Relaxed point defects in BiGeTe3 (R-3)

Each is one defect in a periodic cell, named by the atoms that it adds and removes. Nearby atoms may have rearranged, and its site needn't be the most stable one. Unless it was free, the lattice is the bulk crystal's, which may come from another functional.

Bi in place of one Te atom (Bi11Ge10Te29, charge -1), relaxed in r2SCAN+rVV10:
50
Lattice="0 -8.4991 -7.2267 11.0407 -6.3743 0 -3.6802 -10.6239 7.2267" pbc="T T T"
Te 1.199 -10.595 -5.672
Te 8.562 -14.859 -5.57
Te 4.902 -12.773 -5.606
Ge 3.671 -10.64 -4.818
Ge 7.367 -17.004 -4.726
Bi 0.018 -12.778 -3.696
Bi -0.01 -8.512 -3.603
Bi 3.793 -14.849 -3.463
Bi 7.312 -12.845 -3.473
Ge -0.003 -4.245 -2.452
Ge 3.679 -10.602 -2.402
Ge 7.363 -16.925 -2.312
Te 6.189 -19.149 -1.616
Te 2.463 -16.986 -1.552
Te -1.208 -14.847 -1.623
Te 2.426 -12.714 -1.587
Te 9.834 -12.747 -1.584
Te -1.148 -10.669 -1.62
Te 6.152 -10.582 -1.564
Te 2.465 -8.46 -1.581
Te 9.814 -8.48 -1.614
Te 6.129 -6.375 -1.617
Te 2.468 -4.24 -1.605
Bi 6.091 -14.729 -1.33
Te 4.887 -21.166 1.488
Te 8.53 -14.886 1.505
Te 1.244 -6.389 1.55
Te 1.214 -19.128 1.6
Te -2.473 -16.992 1.569
Te 4.871 -16.99 1.552
Te 1.194 -14.856 1.576
Te -2.415 -12.729 1.598
Te 4.88 -12.698 1.632
Te 1.251 -10.627 1.596
Te 8.573 -10.631 1.579
Te 4.893 -8.455 1.655
Ge -0.014 -8.476 2.337
Ge 7.324 -21.219 2.356
Ge 3.664 -14.849 2.413
Bi 3.7 -19.177 3.57
Bi -0.016 -16.988 3.603
Bi 7.341 -16.981 3.559
Bi 0.022 -12.735 3.618
Bi 7.375 -12.734 3.602
Bi 3.685 -10.564 3.66
Ge 3.685 -14.871 4.829
Ge 0.005 -8.486 4.754
Te 6.165 -14.885 5.639
Te -1.246 -10.6 5.582
Te 2.462 -12.736 5.664
